Relaxed surfaces of SrS2Sc2As (P-3m1)

Miller indices refer to the conventional cell with roughly a = 3.9 Å, c = 9.7 Å. A slab's termination, or an adsorbate's site, needn't be the most stable one. Unless it was free, the lattice is the bulk crystal's, which may come from another functional.

A (01-12) slab (5 As, 10 S, 10 Sc and 5 Sr atoms), relaxed in r2SCAN:
30
Lattice="3.9048 0 0 0 11.8648 0 0 0 26.7917" pbc="T T F"
S 1.952 2.223 7.663
As 1.952 5.945 7.749
Sr 0 11.82 7.725
S 1.952 9.646 7.891
Sc 0 4.121 8.013
Sc 0 7.799 8.115
S 0 4.104 10.526
Sr 1.952 1.895 10.6
Sc 1.952 5.99 10.583
As 0 7.86 10.697
Sc 1.952 9.726 10.669
S 0 11.595 10.659
S 1.952 6.036 13.287
Sr 0 3.855 13.396
Sc 0 7.911 13.37
As 1.952 9.788 13.396
Sc 0 11.664 13.421
S 1.952 1.674 13.504
S 0 7.98 16.132
Sc 1.952 9.85 16.123
As 0 11.716 16.095
Sc 1.952 1.721 16.209
Sr 1.952 5.815 16.191
S 0 3.607 16.266
Sc 0 11.776 18.677
Sc 0 3.59 18.779
S 1.952 9.93 18.901
As 1.952 1.766 19.043
S 1.952 5.488 19.129
Sr 0 7.755 19.067

A (01-12) slab with As2S4Sc4 beyond the crystal's formula (8 As, 16 S, 16 Sc and 6 Sr atoms), relaxed in r2SCAN:
46
Lattice="7.8097 0 0 0 11.8648 0 0 0 24.0133" pbc="T T F"
Sr 3.9 0.052 7.57
S 2.022 2.445 7.661
S 5.786 2.446 7.656
As 1.929 6.034 7.827
As 5.881 6.033 7.834
Sc 7.808 4.137 7.996
Sc 3.906 4.172 8.029
S 1.999 9.662 7.967
S 5.81 9.664 7.961
Sc 3.905 7.895 8.136
Sc 0 7.956 8.11
Sr 1.916 1.88 10.484
Sr 5.894 1.878 10.481
S 3.908 4.129 10.585
S 7.807 4.136 10.558
Sc 1.953 6.025 10.636
Sc 5.858 6.016 10.637
Sc 1.938 9.784 10.584
Sc 5.872 9.789 10.572
S 3.903 11.627 10.622
As 3.912 7.885 10.731
As 7.803 7.882 10.709
S 0.003 11.588 10.741
S 1.949 6.06 13.272
As 1.959 9.766 13.304
As 5.85 9.763 13.282
S 5.855 1.654 13.428
S 5.859 6.021 13.391
Sc 0.015 7.864 13.429
Sc 3.89 7.859 13.441
Sc 0 11.622 13.378
Sc 3.904 11.632 13.376
S 1.955 1.647 13.455
Sr 0.036 3.903 13.529
Sr 3.868 3.905 13.532
Sc 1.953 9.691 15.903
Sc 5.857 9.753 15.877
Sc 1.954 1.646 16.017
Sc 5.857 1.611 15.984
S 7.763 7.986 16.046
S 3.952 7.984 16.052
As 0.024 11.614 16.186
As 3.881 11.615 16.18
S 3.976 3.337 16.357
S 7.74 3.338 16.352
Sr 5.862 5.731 16.444

A (01-12) slab with S2Sc2 beyond the crystal's formula (8 As, 18 S, 18 Sc and 8 Sr atoms), relaxed in r2SCAN:
52
Lattice="3.9048 0 0 0 23.7297 0 0 0 29.145" pbc="T T F"
S 0 7.777 7.849
Sc 1.952 6.322 8.023
S 1.952 2.168 10.178
Sr 0 11.837 10.263
S 1.952 14.103 10.256
Sr 0 23.641 10.257
Sc 0 4.015 10.436
As 1.952 17.791 10.372
S 1.952 21.471 10.43
As 1.952 5.923 10.525
Sc 0 7.87 10.526
S 1.952 9.704 10.539
Sc 0 15.974 10.627
Sc 0 19.645 10.705
Sr 1.952 1.903 13.104
S 0 4.097 13.059
Sc 1.952 5.981 13.19
As 0 7.85 13.225
Sc 1.952 9.723 13.208
S 0 11.604 13.218
Sr 1.952 13.761 13.183
S 0 15.972 13.151
Sc 1.952 17.857 13.204
Sc 1.952 21.593 13.177
S 0 23.462 13.19
As 0 19.717 13.285
S 1.952 6.044 15.927
Sc 0 7.925 15.937
As 1.952 9.797 15.92
As 1.952 21.66 15.86
Sc 0 23.521 15.941
S 1.952 1.676 15.994
Sr 0 3.887 15.962
Sc 0 11.667 15.955
Sr 0 15.745 16.041
S 1.952 17.916 15.955
Sc 0 19.785 15.968
S 1.952 13.55 16.086
Sc 1.952 21.733 18.44
Sc 1.952 1.674 18.518
S 0 7.944 18.605
Sc 1.952 9.778 18.619
As 0 11.725 18.62
Sc 1.952 13.633 18.709
S 0 19.906 18.715
As 0 23.586 18.773
S 0 3.545 18.889
Sr 1.952 5.811 18.882
Sr 1.952 17.737 18.888
S 0 15.48 18.967
Sc 0 11.326 21.122
S 1.952 9.871 21.296
